Relaxed point defects in Zr3AlN (Cmcm)

Each is one defect in a periodic cell, named by the atoms that it adds and removes. Nearby atoms may have rearranged, and its site needn't be the most stable one. Unless it was free, the lattice is the bulk crystal's, which may come from another functional.

One Zr vacancy (Al12N12Zr35), relaxed in r2SCAN:
59
Lattice="-10.1088 0 0 5.0544 5.7699 8.9961 0 23.0797 17.9923" pbc="T T T"
Al -5.054 2.863 2.233
Zr -6.76 4.288 4.081
Zr -3.349 4.288 4.081
Zr 0 4.324 4.211
N -8.424 5.766 4.512
N -1.684 5.766 4.512
Zr -5.054 5.259 6.732
Zr -1.709 5.25 6.766
Zr 1.709 5.25 6.766
Zr -6.728 7.215 8.602
Zr -3.381 7.215 8.602
Zr 0 7.243 8.607
N -1.69 5.795 9.012
N 1.69 5.795 9.012
Zr -8.399 10.093 9.356
Zr -1.709 10.093 9.356
Al -3.532 8.669 11.22
Al 3.532 8.669 11.22
Zr -6.722 12.003 11.197
Zr -3.387 12.003 11.197
Zr 0 12.054 11.235
Al -8.4 14.379 11.245
Al -5.054 14.36 11.235
Al -1.709 14.379 11.245
Zr -6.748 15.843 13.12
Zr -3.361 15.843 13.12
Zr 0 15.847 13.093
N 0 11.516 13.471
N -8.426 17.309 13.505
N -5.054 17.303 13.513
N -1.683 17.309 13.505
Zr -5.054 13 13.876
Zr -1.686 12.983 13.853
Zr 1.686 12.983 13.853
Al -3.351 14.449 15.747
Al 0 14.44 15.7
Al 3.351 14.449 15.747
Zr -5.054 16.774 15.757
Zr -1.693 16.768 15.766
Zr 1.693 16.768 15.766
Zr 0 18.627 17.636
Zr -6.713 18.821 17.603
Zr -3.396 18.821 17.603
N -5.054 17.317 17.989
N -1.78 17.378 17.96
N 1.78 17.378 17.96
N 0 23.071 17.999
Zr -5.054 21.64 18.405
Zr -1.687 21.616 18.369
Zr 1.687 21.616 18.369
Zr -6.783 23.654 20.249
Zr -3.326 23.654 20.249
Zr 0 23.535 20.261
Zr -5.054 24.53 22.864
Zr -1.677 24.539 22.895
Zr 1.677 24.539 22.895
Al -3.407 25.993 24.738
Al 0 26.022 24.747
Al 3.407 25.993 24.738
